Relaxed crystal structures

LiCo2Ni2 (P-3m1), relaxed in r2SCAN:
{"group": "P-3m1", "cell": {"a": 2.473, "c": 10.283}, "sites": [["Li", "1a", 0, 0, 0], ["Ni", "2d", "1/3", "2/3", 0.2095], ["Co", "2d", "1/3", "2/3", 0.5949]]}

LiCo6Ni4 (P-3m1), relaxed in r2SCAN:
{"group": "P-3m1", "cell": {"a": 2.47, "c": 22.352}, "sites": [["Li", "1a", 0, 0, 0], ["Ni", "2d", "1/3", "2/3", 0.0964], ["Co", "2d", "1/3", "2/3", 0.8134], ["Co", "2d", "1/3", "2/3", 0.2741], ["Ni", "2d", "1/3", "2/3", 0.6349], ["Co", "2d", "1/3", "2/3", 0.4561]]}

LiCoNi (P-3m1), relaxed in r2SCAN:
{"group": "P-3m1", "cell": {"a": 2.506, "c": 12.759}, "sites": [["Li", "2d", "1/3", "2/3", 0.1035], ["Ni", "2d", "1/3", "2/3", 0.732], ["Co", "2d", "1/3", "2/3", 0.424]]}

Li2Co12Ni7 (P3m1), relaxed in r2SCAN:
{"group": "P3m1", "cell": {"a": 2.479, "c": 42.855}, "sites": [["Li", "1c", "2/3", "1/3", 0.0311], ["Ni", "1a", 0, 0, 0.0801], ["Co", "1b", "1/3", "2/3", 0.127], ["Co", "1a", 0, 0, 0.1725], ["Ni", "1b", "1/3", "2/3", 0.2198], ["Co", "1a", 0, 0, 0.2672], ["Co", "1b", "1/3", "2/3", 0.3128], ["Ni", "1a", 0, 0, 0.3601], ["Co", "1b", "1/3", "2/3", 0.4075], ["Co", "1a", 0, 0, 0.4531], ["Ni", "1b", "1/3", "2/3", 0.5004], ["Co", "1a", 0, 0, 0.5478], ["Co", "1b", "1/3", "2/3", 0.5934], ["Ni", "1a", 0, 0, 0.6407], ["Co", "1b", "1/3", "2/3", 0.6881], ["Co", "1a", 0, 0, 0.7337], ["Ni", "1b", "1/3", "2/3", 0.7811], ["Co", "1a", 0, 0, 0.8284], ["Co", "1b", "1/3", "2/3", 0.874], ["Ni", "1a", 0, 0, 0.9208], ["Li", "1b", "1/3", "2/3", 0.9699]]}

CoNiZn (P-3m1), relaxed in r2SCAN:
{"group": "P-3m1", "cell": {"a": 2.539, "c": 12.382}, "sites": [["Zn", "2d", "1/3", "2/3", 0.095], ["Ni", "2d", "1/3", "2/3", 0.7378], ["Co", "2d", "1/3", "2/3", 0.4224]]}

LiCo14Ni6 (P-3m1), relaxed in r2SCAN:
{"group": "P-3m1", "cell": {"a": 2.473, "c": 42.544}, "sites": [["Li", "1a", 0, 0, 0], ["Co", "2d", "1/3", "2/3", 0.0523], ["Co", "2d", "1/3", "2/3", 0.9018], ["Ni", "2d", "1/3", "2/3", 0.1461], ["Co", "2d", "1/3", "2/3", 0.8061], ["Co", "2d", "1/3", "2/3", 0.2399], ["Ni", "2d", "1/3", "2/3", 0.7123], ["Co", "2d", "1/3", "2/3", 0.3354], ["Co", "2d", "1/3", "2/3", 0.6186], ["Ni", "2d", "1/3", "2/3", 0.4292], ["Co", "2d", "1/3", "2/3", 0.523]]}

Co2Ni2N (Pmma), relaxed in r2SCAN:
{"group": "Pmma", "cell": {"a": 3.801, "b": 3.69, "c": 7.161}, "sites": [["N", "2e", 0.25, 0, 0.1351], ["Ni", "2e", 0.25, 0, 0.8539], ["Ni", "2f", 0.25, 0.5, 0.1411], ["Co", "2e", 0.25, 0, 0.3914], ["Co", "2f", 0.25, 0.5, 0.6018]]}

Li2Co12Ni7 (P-6), relaxed in r2SCAN:
{"group": "P-6", "cell": {"a": 11.337, "c": 4.004}, "sites": [["Li", "1a", 0, 0, 0], ["Ni", "1c", "1/3", "2/3", 0], ["Ni", "1e", "2/3", "1/3", 0], ["Ni", "3j", 0.0486, 0.2392, 0], ["Ni", "3j", 0.2383, 0.1911, 0], ["Ni", "3j", 0.4261, 0.1426, 0], ["Co", "3j", 0.094, 0.4748, 0], ["Co", "3j", 0.1426, 0.7127, 0], ["Co", "3j", 0.4751, 0.3799, 0], ["Ni", "3k", 0.0478, 0.904, 0.5], ["Li", "3k", 0.2806, 0.0928, 0.5], ["Co", "3k", 0.0007, 0.6657, 0.5], ["Co", "3k", 0.1452, 0.3836, 0.5], ["Co", "3k", 0.1906, 0.6186, 0.5], ["Co", "3k", 0.4771, 0.0484, 0.5], ["Co", "3k", 0.5237, 0.2844, 0.5]]}

Li2Co12Ni7 (P-3m1), relaxed in r2SCAN:
{"group": "P-3m1", "cell": {"a": 2.473, "c": 42.585}, "sites": [["Ni", "1a", 0, 0, 0], ["Li", "2d", "1/3", "2/3", 0.0488], ["Ni", "2d", "1/3", "2/3", 0.9003], ["Co", "2d", "1/3", "2/3", 0.1468], ["Co", "2d", "1/3", "2/3", 0.8073], ["Ni", "2d", "1/3", "2/3", 0.2404], ["Co", "2d", "1/3", "2/3", 0.7118], ["Co", "2d", "1/3", "2/3", 0.3342], ["Ni", "2d", "1/3", "2/3", 0.6181], ["Co", "2d", "1/3", "2/3", 0.4296], ["Co", "2d", "1/3", "2/3", 0.5244]]}

Li2Co12Ni7 (P2/m), relaxed in r2SCAN:
{"group": "P2/m", "cell": {"a": 4.315, "b": 2.456, "c": 42.544, "beta": 90.14}, "sites": [["Ni", "1a", 0, 0, 0], ["Ni", "1e", 0.5, 0.5, 0], ["Li", "2m", 0.3282, 0, 0.0489], ["Li", "2n", 0.828, 0.5, 0.0489], ["Ni", "2m", 0.6547, 0, 0.0998], ["Ni", "2n", 0.1544, 0.5, 0.0998], ["Co", "2m", 0.3246, 0, 0.1467], ["Co", "2n", 0.826, 0.5, 0.147], ["Co", "2m", 0.6568, 0, 0.1929], ["Co", "2n", 0.1557, 0.5, 0.1934], ["Ni", "2m", 0.3322, 0, 0.2407], ["Co", "2n", 0.8324, 0.5, 0.2408], ["Ni", "2m", 0.6542, 0, 0.2878], ["Co", "2n", 0.1545, 0.5, 0.2878], ["Ni", "2m", 0.334, 0, 0.3349], ["Co", "2n", 0.8344, 0.5, 0.3348], ["Co", "2m", 0.6599, 0, 0.3825], ["Co", "2n", 0.1588, 0.5, 0.3821], ["Co", "2m", 0.3317, 0, 0.4289], ["Co", "2n", 0.8333, 0.5, 0.4291], ["Ni", "2m", 0.6613, 0, 0.4765], ["Co", "2n", 0.1611, 0.5, 0.4764]]}
